Relaxed structures: R-3c Zr3O(0001) on P6422 TaSi2(0001)

3 cells of Zr3O(0001) on 4 of TaSi2(0001), with [10-10] along [11-20]; the film is strained by −2.5% and −2.5% in the plane and +2.0% along its normal. The learned potential PET-MAD placed the film on the substrate, for up to three pairs of terminations. DFT then relaxed up to 6 Å on each side of the interface, with the rest of the substrate held and the rest of the film rigid, and the same atoms of each slab alone.

The interface (15 O, 48 Si, 24 Ta and 45 Zr atoms), relaxed in r2SCAN+rVV10:
132
Lattice="9.5344 0 0 -4.7672 8.2571 0 0 0 38.4" pbc="T T F"
Si 3.607 0.728 6.76
Si 8.374 0.728 6.76
Si -1.228 3.403 6.761
Si 3.539 3.403 6.761
Si 1.224 4.857 6.76
Si 5.991 4.857 6.76
Si -3.612 7.532 6.761
Si 1.155 7.532 6.761
Ta 1.193 2.064 6.868
Ta 5.96 2.064 6.868
Ta -1.191 6.193 6.868
Ta 3.577 6.193 6.868
Ta 2.383 0 8.961
Ta 7.15 0 8.961
Si -0.001 1.307 8.964
Si 4.766 1.307 8.964
Si 2.387 2.818 8.964
Si 7.154 2.818 8.964
Ta -0.001 4.128 8.961
Ta 4.766 4.128 8.961
Si -2.385 5.436 8.964
Si 2.382 5.436 8.964
Si 0.003 6.946 8.964
Si 4.77 6.946 8.964
Si 1.14 0.665 11.131
Si 5.907 0.665 11.131
Ta -1.192 2.064 11.127
Ta 3.575 2.064 11.127
Si 1.243 3.466 11.129
Si 6.01 3.466 11.129
Si -1.244 4.794 11.131
Si 3.523 4.794 11.131
Ta -3.576 6.193 11.127
Ta 1.192 6.193 11.127
Si -1.141 7.595 11.129
Si 3.626 7.595 11.129
Si 3.604 0.645 13.319
Si 8.417 0.666 13.296
Ta 1.196 2.07 13.313
Ta 5.954 2.062 13.316
Si -1.269 3.466 13.294
Si 3.545 3.489 13.316
Si 1.271 4.796 13.302
Ta -1.207 6.185 13.327
Ta 3.589 6.203 13.331
Si 1.113 7.591 13.304
Si 6.004 4.801 13.367
Si -3.621 7.587 13.365
Si 2.416 2.822 15.445
Ta -0.035 4.159 15.423
Ta 2.421 8.227 15.429
Si -0.009 1.304 15.5
Si 4.742 1.303 15.451
Si 7.155 2.827 15.508
Si 2.386 5.435 15.511
Si -0.006 6.955 15.507
Ta 2.393 0.005 15.584
Ta 4.758 4.127 15.579
Si -2.379 5.427 15.599
Si 4.762 6.959 15.611
Si 5.959 0.74 17.449
Si 1.199 3.392 17.427
Ta -1.182 2.067 17.635
Ta 3.567 2.064 17.632
Ta 1.195 6.219 17.634
Ta 5.959 6.155 17.728
Si -1.072 4.786 17.849
Si 1.216 0.776 17.9
Si 5.941 3.304 17.885
Si 3.439 4.758 17.91
Si -1.113 7.628 17.923
Si 3.491 7.617 17.861
Zr 5.92 0.678 20
Zr 1.264 3.453 19.973
Zr -2.029 3.575 20.122
Zr -0.357 0.713 20.15
Zr 2.762 0.741 20.232
Zr 4.425 3.553 20.214
Zr -0.396 6.189 20.16
Zr 2.829 6.241 20.169
Zr -3.557 6.319 20.525
O 1.173 1.733 21.504
O 1.203 7.143 21.473
O 5.987 4.367 21.596
Zr -0.39 2.566 22.837
Zr 2.732 2.615 22.839
Zr 1.237 5.346 22.844
Zr -0.382 8.031 22.813
Zr 2.748 8.094 22.825
Zr 5.996 2.566 22.861
Zr -2 5.327 22.907
Zr 4.377 5.273 22.902
Zr -3.54 8.151 22.853
O 7.569 1.646 24.164
O 2.78 4.416 24.181
O -1.979 7.181 24.166
Zr 2.818 0.725 25.5
Zr 9.11 0.725 25.497
Zr 5.963 0.783 25.493
Zr -1.949 3.478 25.5
Zr 1.196 3.535 25.493
Zr 4.342 3.477 25.497
Zr -0.425 6.23 25.497
Zr 2.818 6.23 25.5
Zr -3.571 6.287 25.493
O 4.375 1.665 26.819
O -0.392 4.418 26.819
O 4.375 7.17 26.819
Zr 2.783 2.538 28.12
Zr -0.358 2.599 28.121
Zr 5.93 2.604 28.123
Zr -1.985 5.29 28.12
Zr 1.163 5.356 28.123
Zr 4.41 5.351 28.121
Zr 2.783 8.043 28.12
Zr -3.604 8.109 28.123
Zr -0.358 8.103 28.121
O 1.201 1.665 29.4
O 5.968 4.418 29.4
O 1.201 7.17 29.4
Zr 2.761 0.699 30.715
Zr -0.422 0.789 30.703
Zr 6.012 0.753 30.708
Zr 1.244 3.506 30.708
Zr 4.345 3.541 30.703
Zr 7.529 3.451 30.715
Zr 2.761 6.204 30.715
Zr -3.523 6.258 30.708
Zr -0.422 6.294 30.703
O 7.552 1.662 31.746
O 2.784 4.415 31.746
O -1.983 7.167 31.746

The strained slab of R-3c Zr3O(0001) alone (15 O and 45 Zr atoms), relaxed in r2SCAN+rVV10:
60
Lattice="9.5344 0 0 -4.7672 8.2571 0 0 0 25.6" pbc="T T F"
Zr 5.966 0.714 7.043
Zr 1.199 3.466 7.043
Zr -3.568 6.218 7.043
Zr -0.352 0.743 7.057
Zr 2.781 0.755 7.073
Zr -1.986 3.507 7.073
Zr 4.415 3.495 7.057
Zr -0.352 6.248 7.057
Zr 2.781 6.259 7.073
O 1.202 1.659 8.368
O 5.969 4.411 8.368
O 1.202 7.163 8.368
Zr -0.393 2.545 9.624
Zr 2.755 2.616 9.629
Zr 5.999 2.584 9.632
Zr 1.231 5.337 9.632
Zr 4.374 5.297 9.624
Zr -2.012 5.368 9.629
Zr -0.393 8.05 9.624
Zr -3.536 8.089 9.632
Zr 2.755 8.121 9.629
O 7.559 1.672 10.958
O 2.792 4.424 10.958
O -1.975 7.177 10.958
Zr 2.817 0.731 12.297
Zr 9.108 0.73 12.294
Zr 5.962 0.788 12.29
Zr -1.951 3.483 12.297
Zr 1.195 3.541 12.29
Zr 4.341 3.483 12.294
Zr -0.427 6.235 12.294
Zr 2.817 6.235 12.297
Zr -3.573 6.293 12.29
O 4.374 1.671 13.616
O -0.394 4.423 13.616
O 4.374 7.175 13.616
Zr 2.781 2.543 14.917
Zr -0.359 2.604 14.918
Zr 5.929 2.61 14.92
Zr -1.986 5.296 14.917
Zr 1.162 5.362 14.92
Zr 4.408 5.356 14.918
Zr 2.781 8.048 14.917
Zr -3.605 8.114 14.92
Zr -0.359 8.109 14.918
O 1.199 1.671 16.197
O 5.966 4.423 16.197
O 1.199 7.175 16.197
Zr 2.76 0.704 17.512
Zr -0.424 0.794 17.5
Zr 6.01 0.759 17.505
Zr 1.243 3.511 17.505
Zr 4.343 3.547 17.5
Zr 7.527 3.457 17.512
Zr 2.76 6.209 17.512
Zr -3.524 6.263 17.505
Zr -0.424 6.299 17.5
O 7.55 1.668 18.543
O 2.783 4.42 18.543
O -1.984 7.173 18.543

The interface (15 O, 48 Si, 24 Ta and 45 Zr atoms), relaxed in r2SCAN+rVV10:
132
Lattice="9.5344 0 0 -4.7672 8.2571 0 0 0 38.4" pbc="T T F"
Si 3.607 0.728 7.195
Si 8.374 0.728 7.195
Si -1.228 3.403 7.195
Si 3.539 3.403 7.195
Si 1.224 4.857 7.195
Si 5.991 4.857 7.195
Si -3.612 7.532 7.195
Si 1.155 7.532 7.195
Ta 1.193 2.064 7.303
Ta 5.96 2.064 7.303
Ta -1.191 6.193 7.303
Ta 3.577 6.193 7.303
Ta 2.383 0 9.395
Ta 7.15 0 9.395
Si -0.001 1.307 9.399
Si 4.766 1.307 9.399
Si 2.387 2.818 9.398
Si 7.154 2.818 9.398
Ta -0.001 4.128 9.395
Ta 4.766 4.128 9.395
Si -2.385 5.436 9.399
Si 2.382 5.436 9.399
Si 0.003 6.946 9.398
Si 4.77 6.946 9.398
Si 1.14 0.665 11.566
Si 5.907 0.665 11.566
Ta -1.192 2.064 11.562
Ta 3.575 2.064 11.562
Si 1.243 3.466 11.564
Si 6.01 3.466 11.564
Si -1.244 4.794 11.566
Si 3.523 4.794 11.566
Ta -3.576 6.193 11.562
Ta 1.192 6.193 11.562
Si -1.141 7.595 11.564
Si 3.626 7.595 11.564
Si 8.411 0.661 13.716
Si -1.263 3.469 13.747
Si 1.266 4.786 13.736
Si -3.606 7.612 13.748
Si 1.113 7.593 13.724
Si 3.636 0.673 13.792
Ta 1.208 2.077 13.752
Ta 5.95 2.062 13.764
Si 3.546 3.463 13.793
Si 5.983 4.774 13.767
Ta -1.202 6.186 13.755
Ta 3.588 6.203 13.755
Ta 7.121 0.005 15.846
Si -0.032 1.3 15.887
Si 7.156 2.815 15.935
Ta 0.042 4.122 15.894
Si -2.418 5.438 15.919
Si 2.416 5.41 15.917
Si 0.014 6.964 15.915
Si 4.814 6.952 15.927
Si 2.381 2.817 15.989
Ta -2.367 8.243 16
Si 4.799 1.301 16.054
Ta 4.78 4.107 16.067
Si -1.223 4.873 17.924
Si 3.544 7.561 17.891
Ta 1.215 6.16 18.021
Si 1.158 0.863 18.062
Ta 3.539 2.1 18.149
Ta 8.332 2.074 18.069
Si 1.19 3.345 18.248
Ta -3.552 6.22 18.18
Si 6.105 0.509 18.326
Si -1.125 7.547 18.289
Si 6.202 3.564 18.385
Si 3.585 5.006 18.363
O -3.875 8.101 19.496
O 5.092 2.8 19.61
O 0.482 5.627 19.881
Zr 3.772 7.338 20.484
Zr 0.568 1.875 20.616
Zr -1.174 4.565 20.595
Zr 2.107 4.667 20.645
Zr 6.866 1.886 20.705
Zr 0.433 7.485 20.711
Zr 5.202 4.648 20.785
Zr -2.555 7.385 20.916
Zr 3.722 1.947 21.034
O -1.028 2.772 21.991
O 3.666 5.628 22.043
O 3.757 0.053 22.193
Zr 6.937 3.744 23.348
Zr 8.462 0.986 23.366
Zr 0.544 3.651 23.351
Zr 3.674 3.801 23.403
Zr -1.04 6.458 23.446
Zr 2.172 6.542 23.365
Zr 5.293 6.466 23.382
Zr 2.155 0.973 23.466
Zr 5.315 0.957 23.456
O 6.914 0.071 24.731
O 2.126 2.822 24.725
O -2.648 5.549 24.71
Zr 0.569 1.875 26.047
Zr 5.336 4.628 26.047
Zr 0.569 7.38 26.047
Zr 3.713 1.933 26.055
Zr 6.859 1.877 26.052
Zr 2.092 4.629 26.052
Zr -1.054 4.685 26.055
Zr -2.675 7.381 26.052
Zr 3.713 7.437 26.055
O 0.535 0.062 27.372
O 5.302 2.814 27.372
O 0.535 5.567 27.372
Zr 2.129 0.939 28.676
Zr 5.262 0.995 28.672
Zr 8.513 1.003 28.676
Zr 0.495 3.747 28.672
Zr 6.896 3.691 28.676
Zr 3.746 3.756 28.676
Zr 2.129 6.443 28.676
Zr -1.021 6.508 28.676
Zr 5.262 6.499 28.672
O 3.715 0.062 29.941
O -1.052 2.815 29.941
O 3.715 5.567 29.941
Zr 0.521 1.907 31.282
Zr 3.712 1.871 31.289
Zr 6.903 1.906 31.279
Zr -1.056 4.623 31.289
Zr 2.136 4.658 31.279
Zr 5.289 4.659 31.282
Zr -2.631 7.41 31.279
Zr 0.522 7.412 31.282
Zr 3.712 7.375 31.289

The strained slab of R-3c Zr3O(0001) alone (15 O and 45 Zr atoms), relaxed in r2SCAN+rVV10:
60
Lattice="9.5344 0 0 -4.7672 8.2571 0 0 0 25.6" pbc="T T F"
O 0.588 0.092 7.001
O 5.356 2.845 7.001
O 0.588 5.597 7
Zr 0.563 1.881 8.043
Zr 6.926 1.994 8.041
Zr 5.33 4.634 8.043
Zr 2.159 4.747 8.041
Zr 0.563 7.386 8.043
Zr -2.608 7.498 8.041
Zr 3.827 1.914 8.05
Zr -0.94 4.666 8.05
Zr 3.828 7.418 8.05
O 3.776 0.094 9.373
O -0.991 2.846 9.372
O 3.776 5.599 9.373
Zr 2.208 1.024 10.644
Zr 5.371 0.983 10.639
Zr 8.516 1.023 10.64
Zr 0.604 3.736 10.639
Zr 3.748 3.776 10.64
Zr 6.975 3.776 10.644
Zr -1.019 6.528 10.64
Zr 2.208 6.528 10.644
Zr 5.371 6.488 10.639
O 6.955 0.09 11.968
O 2.188 2.842 11.968
O -2.579 5.594 11.968
Zr 0.627 1.905 13.299
Zr 6.918 1.907 13.303
Zr 3.772 1.963 13.306
Zr -0.995 4.715 13.306
Zr 2.151 4.659 13.303
Zr 5.395 4.658 13.299
Zr -2.617 7.411 13.303
Zr 0.627 7.41 13.299
Zr 3.772 7.468 13.306
O 0.594 0.092 14.623
O 5.361 2.845 14.623
O 0.594 5.597 14.623
Zr 2.188 0.969 15.928
Zr 5.321 1.025 15.924
Zr 8.572 1.033 15.928
Zr 6.955 3.721 15.928
Zr 0.553 3.777 15.924
Zr 3.805 3.786 15.928
Zr -0.963 6.538 15.928
Zr 2.188 6.473 15.928
Zr 5.321 6.529 15.924
O 3.774 0.092 17.192
O -0.994 2.845 17.192
O 3.774 5.597 17.192
Zr 0.58 1.937 18.534
Zr 3.77 1.901 18.541
Zr 6.962 1.936 18.531
Zr -0.997 4.653 18.541
Zr 2.195 4.688 18.531
Zr 5.348 4.69 18.534
Zr -2.572 7.441 18.531
Zr 0.58 7.442 18.534
Zr 3.77 7.406 18.541
